Relaxed structures from a DFT study of the step H* + H* → H2(g) (at the two atoms of one dimer (Si-H and Si-H)) on otherwise clean Si(001)-2×1

They can include metastable forms, forms that only their symmetry keeps from distorting, and reference structures, such as a clean host or a free molecule. Many lattices were held, and may come from another functional. Learned potentials proposed many of the starting structures, and made any amorphous part.

A slab (34 H and 112 Si atoms), relaxed in r2SCAN+rVV10 with the first 64 atoms held:
146
Lattice="15.3748 0 0 0 15.3748 0 0 0 20" pbc="T T F"
H 1.922 0.789 4.75
H 5.766 0.789 4.75
H 9.609 0.789 4.75
H 13.453 0.789 4.75
H 1.922 3.055 4.75
H 5.766 3.055 4.75
H 9.609 3.055 4.75
H 13.453 3.055 4.75
H 1.922 4.633 4.75
H 5.766 4.633 4.75
H 9.609 4.633 4.75
H 13.453 4.633 4.75
H 1.922 6.899 4.75
H 5.766 6.899 4.75
H 9.609 6.899 4.75
H 13.453 6.899 4.75
H 1.922 8.476 4.75
H 5.766 8.476 4.75
H 9.609 8.476 4.75
H 13.453 8.476 4.75
H 1.922 10.742 4.75
H 5.766 10.742 4.75
H 9.609 10.742 4.75
H 13.453 10.742 4.75
H 1.922 12.32 4.75
H 5.766 12.32 4.75
H 9.609 12.32 4.75
H 13.453 12.32 4.75
H 1.922 14.586 4.75
H 5.766 14.586 4.75
H 9.609 14.586 4.75
H 13.453 14.586 4.75
Si 1.922 1.922 5.718
Si 5.766 1.922 5.718
Si 9.609 1.922 5.718
Si 13.453 1.922 5.718
Si 1.922 5.766 5.718
Si 5.766 5.766 5.718
Si 9.609 5.766 5.718
Si 13.453 5.766 5.718
Si 1.922 9.609 5.718
Si 5.766 9.609 5.718
Si 9.609 9.609 5.718
Si 13.453 9.609 5.718
Si 1.922 13.453 5.718
Si 5.766 13.453 5.718
Si 9.609 13.453 5.718
Si 13.453 13.453 5.718
Si 0 1.922 7.077
Si 3.844 1.922 7.077
Si 7.687 1.922 7.077
Si 11.531 1.922 7.077
Si 0 5.766 7.077
Si 3.844 5.766 7.077
Si 7.687 5.766 7.077
Si 11.531 5.766 7.077
Si 0 9.609 7.077
Si 3.844 9.609 7.077
Si 7.687 9.609 7.077
Si 11.531 9.609 7.077
Si 0 13.453 7.077
Si 3.844 13.453 7.077
Si 7.687 13.453 7.077
Si 11.531 13.453 7.077
Si 3.908 0 8.43
Si 7.674 0 8.435
Si 11.596 0 8.431
Si 15.358 0 8.436
Si 3.863 3.843 8.435
Si 7.631 3.844 8.436
Si 11.545 3.842 8.435
Si 15.314 3.842 8.429
Si 3.906 7.687 8.43
Si 7.661 7.687 8.427
Si 11.589 7.687 8.427
Si 15.359 7.687 8.434
Si 3.863 11.531 8.435
Si 7.63 11.531 8.436
Si 11.545 11.532 8.435
Si 15.314 11.533 8.429
Si 1.954 0.001 9.689
Si 9.644 0 9.69
Si 1.892 3.843 9.687
Si 9.584 3.847 9.705
Si 1.952 7.687 9.689
Si 9.629 7.687 9.673
Si 1.892 11.532 9.687
Si 9.585 11.527 9.704
Si 5.794 0 9.888
Si 13.48 0 9.892
Si 5.74 3.846 9.891
Si 13.427 3.837 9.882
Si 5.788 7.687 9.891
Si 13.476 7.688 9.882
Si 5.74 11.529 9.891
Si 13.427 11.538 9.882
Si 1.921 1.923 11.014
Si 9.61 1.917 11.024
Si 1.92 5.764 11.013
Si 9.574 5.78 11.005
Si 1.921 9.61 11.013
Si 9.574 9.595 11.006
Si 1.921 13.453 11.013
Si 9.61 13.457 11.023
Si 5.763 1.921 11.295
Si 13.45 1.922 11.302
Si 5.771 5.765 11.3
Si 13.463 5.761 11.281
Si 5.771 9.61 11.3
Si 13.462 9.614 11.28
Si 5.763 13.454 11.296
Si 13.45 13.453 11.302
Si 3.736 1.817 12.549
Si 0.106 2.029 12.549
Si 0.106 5.653 12.548
Si 7.805 5.716 12.542
Si 11.42 5.804 12.5
Si 3.738 5.872 12.544
Si 3.739 9.503 12.544
Si 11.42 9.571 12.501
Si 0.106 9.718 12.547
Si 7.805 9.659 12.543
Si 0.106 13.346 12.548
Si 3.735 13.561 12.548
Si 11.425 1.802 12.565
Si 7.787 2.018 12.553
Si 7.788 13.355 12.552
Si 11.424 13.572 12.564
Si 0.99 0 13.283
Si 8.678 0 13.297
Si 2.852 3.846 13.283
Si 10.495 3.811 13.279
Si 0.985 7.686 13.278
Si 2.854 11.53 13.281
Si 10.494 11.564 13.28
Si 8.34 7.687 13.726
Si 10.742 7.687 13.751
Si 3.214 0.001 14.006
Si 10.906 0 14.03
Si 0.626 3.842 14.011
Si 8.283 3.861 13.967
Si 3.209 7.688 13.998
Si 0.629 11.532 14.005
Si 8.282 11.513 13.969
H 7.841 7.687 15.132
H 11.318 7.688 15.125

A slab (34 H and 112 Si atoms), relaxed in rev-vdW-DF2 with the first 64 atoms held:
146
Lattice="15.3748 0 0 0 15.3748 0 0 0 20" pbc="T T F"
H 1.922 0.789 4.75
H 5.766 0.789 4.75
H 9.609 0.789 4.75
H 13.453 0.789 4.75
H 1.922 3.055 4.75
H 5.766 3.055 4.75
H 9.609 3.055 4.75
H 13.453 3.055 4.75
H 1.922 4.633 4.75
H 5.766 4.633 4.75
H 9.609 4.633 4.75
H 13.453 4.633 4.75
H 1.922 6.899 4.75
H 5.766 6.899 4.75
H 9.609 6.899 4.75
H 13.453 6.899 4.75
H 1.922 8.476 4.75
H 5.766 8.476 4.75
H 9.609 8.476 4.75
H 13.453 8.476 4.75
H 1.922 10.742 4.75
H 5.766 10.742 4.75
H 9.609 10.742 4.75
H 13.453 10.742 4.75
H 1.922 12.32 4.75
H 5.766 12.32 4.75
H 9.609 12.32 4.75
H 13.453 12.32 4.75
H 1.922 14.586 4.75
H 5.766 14.586 4.75
H 9.609 14.586 4.75
H 13.453 14.586 4.75
Si 1.922 1.922 5.718
Si 5.766 1.922 5.718
Si 9.609 1.922 5.718
Si 13.453 1.922 5.718
Si 1.922 5.766 5.718
Si 5.766 5.766 5.718
Si 9.609 5.766 5.718
Si 13.453 5.766 5.718
Si 1.922 9.609 5.718
Si 5.766 9.609 5.718
Si 9.609 9.609 5.718
Si 13.453 9.609 5.718
Si 1.922 13.453 5.718
Si 5.766 13.453 5.718
Si 9.609 13.453 5.718
Si 13.453 13.453 5.718
Si 0 1.922 7.077
Si 3.844 1.922 7.077
Si 7.687 1.922 7.077
Si 11.531 1.922 7.077
Si 0 5.766 7.077
Si 3.844 5.766 7.077
Si 7.687 5.766 7.077
Si 11.531 5.766 7.077
Si 0 9.609 7.077
Si 3.844 9.609 7.077
Si 7.687 9.609 7.077
Si 11.531 9.609 7.077
Si 0 13.453 7.077
Si 3.844 13.453 7.077
Si 7.687 13.453 7.077
Si 11.531 13.453 7.077
Si 3.908 0 8.442
Si 7.675 0 8.446
Si 11.596 0 8.443
Si 15.358 0 8.447
Si 3.863 3.844 8.445
Si 7.631 3.844 8.449
Si 11.544 3.842 8.446
Si 15.314 3.842 8.441
Si 3.907 7.687 8.442
Si 7.661 7.687 8.438
Si 11.589 7.687 8.438
Si 15.359 7.687 8.445
Si 3.863 11.531 8.445
Si 7.631 11.531 8.449
Si 11.545 11.532 8.446
Si 15.314 11.533 8.441
Si 1.953 0 9.713
Si 9.643 0 9.715
Si 1.894 3.843 9.711
Si 9.586 3.847 9.729
Si 1.952 7.688 9.713
Si 9.629 7.687 9.696
Si 1.894 11.531 9.711
Si 9.586 11.527 9.729
Si 5.795 0 9.906
Si 13.48 0 9.912
Si 5.74 3.847 9.91
Si 13.425 3.836 9.9
Si 5.789 7.687 9.91
Si 13.476 7.688 9.899
Si 5.739 11.528 9.91
Si 13.425 11.539 9.9
Si 1.92 1.923 11.049
Si 1.921 5.764 11.049
Si 9.574 5.779 11.04
Si 1.921 9.611 11.049
Si 9.574 9.595 11.041
Si 1.921 13.453 11.048
Si 9.609 1.917 11.06
Si 9.609 13.457 11.059
Si 5.762 1.921 11.32
Si 13.449 1.922 11.328
Si 5.772 5.765 11.327
Si 13.465 5.761 11.305
Si 5.772 9.61 11.326
Si 13.464 9.615 11.305
Si 5.762 13.454 11.32
Si 13.449 13.453 11.329
Si 11.426 5.804 12.541
Si 11.426 9.572 12.542
Si 3.741 1.808 12.591
Si 11.429 1.793 12.609
Si 0.1 2.038 12.591
Si 7.78 2.027 12.595
Si 0.101 5.645 12.591
Si 7.802 5.707 12.584
Si 3.744 5.882 12.587
Si 3.745 9.494 12.587
Si 0.1 9.728 12.59
Si 7.801 9.667 12.585
Si 0.101 13.336 12.591
Si 7.781 13.346 12.595
Si 3.741 13.57 12.591
Si 11.428 13.582 12.608
Si 0.991 0 13.326
Si 8.677 0 13.341
Si 2.852 3.846 13.326
Si 10.488 3.807 13.327
Si 0.986 7.687 13.323
Si 2.853 11.53 13.326
Si 10.486 11.569 13.328
Si 8.333 7.687 13.77
Si 10.744 7.688 13.801
Si 3.231 0.001 14.091
Si 10.92 0 14.115
Si 0.61 3.842 14.095
Si 8.26 3.862 14.055
Si 3.225 7.688 14.085
Si 0.611 11.532 14.094
Si 8.258 11.512 14.057
H 7.827 7.686 15.188
H 11.329 7.688 15.186

A slab (34 H and 112 Si atoms), relaxed in PBEsol with the first 64 atoms held:
146
Lattice="15.3748 0 0 0 15.3748 0 0 0 20" pbc="T T F"
H 1.922 0.789 4.75
H 5.766 0.789 4.75
H 9.609 0.789 4.75
H 13.453 0.789 4.75
H 1.922 3.055 4.75
H 5.766 3.055 4.75
H 9.609 3.055 4.75
H 13.453 3.055 4.75
H 1.922 4.633 4.75
H 5.766 4.633 4.75
H 9.609 4.633 4.75
H 13.453 4.633 4.75
H 1.922 6.899 4.75
H 5.766 6.899 4.75
H 9.609 6.899 4.75
H 13.453 6.899 4.75
H 1.922 8.476 4.75
H 5.766 8.476 4.75
H 9.609 8.476 4.75
H 13.453 8.476 4.75
H 1.922 10.742 4.75
H 5.766 10.742 4.75
H 9.609 10.742 4.75
H 13.453 10.742 4.75
H 1.922 12.32 4.75
H 5.766 12.32 4.75
H 9.609 12.32 4.75
H 13.453 12.32 4.75
H 1.922 14.586 4.75
H 5.766 14.586 4.75
H 9.609 14.586 4.75
H 13.453 14.586 4.75
Si 1.922 1.922 5.718
Si 5.766 1.922 5.718
Si 9.609 1.922 5.718
Si 13.453 1.922 5.718
Si 1.922 5.766 5.718
Si 5.766 5.766 5.718
Si 9.609 5.766 5.718
Si 13.453 5.766 5.718
Si 1.922 9.609 5.718
Si 5.766 9.609 5.718
Si 9.609 9.609 5.718
Si 13.453 9.609 5.718
Si 1.922 13.453 5.718
Si 5.766 13.453 5.718
Si 9.609 13.453 5.718
Si 13.453 13.453 5.718
Si 0 1.922 7.077
Si 3.844 1.922 7.077
Si 7.687 1.922 7.077
Si 11.531 1.922 7.077
Si 0 5.766 7.077
Si 3.844 5.766 7.077
Si 7.687 5.766 7.077
Si 11.531 5.766 7.077
Si 0 9.609 7.077
Si 3.844 9.609 7.077
Si 7.687 9.609 7.077
Si 11.531 9.609 7.077
Si 0 13.453 7.077
Si 3.844 13.453 7.077
Si 7.687 13.453 7.077
Si 11.531 13.453 7.077
Si 3.914 0 8.43
Si 7.675 0 8.434
Si 11.602 0 8.43
Si 15.359 0 8.435
Si 3.863 3.844 8.433
Si 7.626 3.844 8.437
Si 11.544 3.842 8.434
Si 15.309 3.842 8.428
Si 3.912 7.687 8.43
Si 7.66 7.687 8.425
Si 11.595 7.687 8.426
Si 15.36 7.687 8.432
Si 3.863 11.531 8.433
Si 7.626 11.531 8.436
Si 11.544 11.532 8.434
Si 15.309 11.533 8.428
Si 1.957 0.001 9.687
Si 9.647 0 9.688
Si 1.891 3.843 9.685
Si 9.583 3.846 9.705
Si 1.955 7.688 9.688
Si 9.63 7.688 9.669
Si 1.891 11.532 9.685
Si 9.583 11.527 9.705
Si 5.798 0 9.887
Si 13.485 0 9.892
Si 5.737 3.847 9.891
Si 13.423 3.835 9.88
Si 5.792 7.688 9.891
Si 13.48 7.688 9.88
Si 5.737 11.528 9.891
Si 13.423 11.54 9.88
Si 1.92 1.923 11.016
Si 9.609 1.916 11.027
Si 1.921 5.764 11.014
Si 9.575 5.78 11.006
Si 1.921 9.611 11.015
Si 9.575 9.595 11.006
Si 1.92 13.453 11.014
Si 9.609 13.458 11.025
Si 5.761 1.92 11.29
Si 13.449 1.921 11.297
Si 5.772 5.765 11.297
Si 13.467 5.76 11.273
Si 5.773 9.609 11.297
Si 13.466 9.615 11.272
Si 5.762 13.455 11.29
Si 13.449 13.454 11.298
Si 3.738 1.801 12.546
Si 0.102 2.044 12.546
Si 7.782 2.033 12.55
Si 0.104 5.636 12.545
Si 7.804 5.702 12.541
Si 11.427 5.806 12.492
Si 3.741 5.889 12.54
Si 3.742 9.488 12.54
Si 11.426 9.57 12.493
Si 0.103 9.736 12.544
Si 7.804 9.673 12.542
Si 0.103 13.329 12.545
Si 7.783 13.34 12.549
Si 3.738 13.578 12.545
Si 11.427 1.783 12.563
Si 11.426 13.592 12.562
Si 1.005 -0.001 13.233
Si 2.837 3.847 13.233
Si 10.473 3.803 13.226
Si 0.999 7.686 13.227
Si 2.839 11.531 13.232
Si 10.471 11.573 13.227
Si 8.692 -0.001 13.251
Si 8.34 7.687 13.708
Si 10.735 7.688 13.738
Si 3.213 0.001 14.028
Si 0.627 3.841 14.033
Si 8.278 3.861 13.991
Si 3.206 7.688 14.019
Si 0.629 11.532 14.03
Si 8.276 11.513 13.993
Si 10.903 0 14.054
H 7.852 7.686 15.135
H 11.311 7.688 15.128
